Relaxed crystal structures

LiLaO2 (P4/mmm), relaxed in r2SCAN:
{"group": "P4/mmm", "cell": {"a": 3.985, "c": 3.248}, "sites": [["La", "1a", 0, 0, 0], ["Li", "1d", 0.5, 0.5, 0.5], ["O", "2e", 0, 0.5, 0.5]]}

Nb2SiO (P4/mmm), relaxed in r2SCAN:
{"group": "P4/mmm", "cell": {"a": 4.218, "c": 3.309}, "sites": [["Si", "1a", 0, 0, 0], ["O", "1d", 0.5, 0.5, 0.5], ["Nb", "2e", 0, 0.5, 0.5]]}

LiIr2B (P4/mmm), relaxed in r2SCAN:
{"group": "P4/mmm", "cell": {"a": 4.128, "c": 2.835}, "sites": [["Li", "1a", 0, 0, 0], ["B", "1d", 0.5, 0.5, 0.5], ["Ir", "2e", 0, 0.5, 0.5]]}

AcNiO2 (P4/mmm), relaxed in r2SCAN:
{"group": "P4/mmm", "cell": {"a": 4.025, "c": 3.514}, "sites": [["Ac", "1a", 0, 0, 0], ["Ni", "1d", 0.5, 0.5, 0.5], ["O", "2e", 0, 0.5, 0.5]]}

YbCuO2 (P4/mmm), relaxed in r2SCAN:
{"group": "P4/mmm", "cell": {"a": 3.892, "c": 3.088}, "sites": [["Yb", "1a", 0, 0, 0], ["Cu", "1d", 0.5, 0.5, 0.5], ["O", "2e", 0, 0.5, 0.5]]}

LiCeO2 (P4/mmm), relaxed in r2SCAN:
{"group": "P4/mmm", "cell": {"a": 3.916, "c": 3.136}, "sites": [["Ce", "1a", 0, 0, 0], ["Li", "1d", 0.5, 0.5, 0.5], ["O", "2e", 0, 0.5, 0.5]]}

NdNiO2 (P4/mmm), relaxed in PBEsol:
{"group": "P4/mmm", "cell": {"a": 3.864, "c": 3.267}, "sites": [["Nd", "1a", 0, 0, 0], ["Ni", "1d", 0.5, 0.5, 0.5], ["O", "2e", 0, 0.5, 0.5]]}

LaCuO2 (P4/mmm), relaxed in r2SCAN:
{"group": "P4/mmm", "cell": {"a": 4.018, "c": 3.323}, "sites": [["La", "1a", 0, 0, 0], ["Cu", "1d", 0.5, 0.5, 0.5], ["O", "2e", 0, 0.5, 0.5]]}
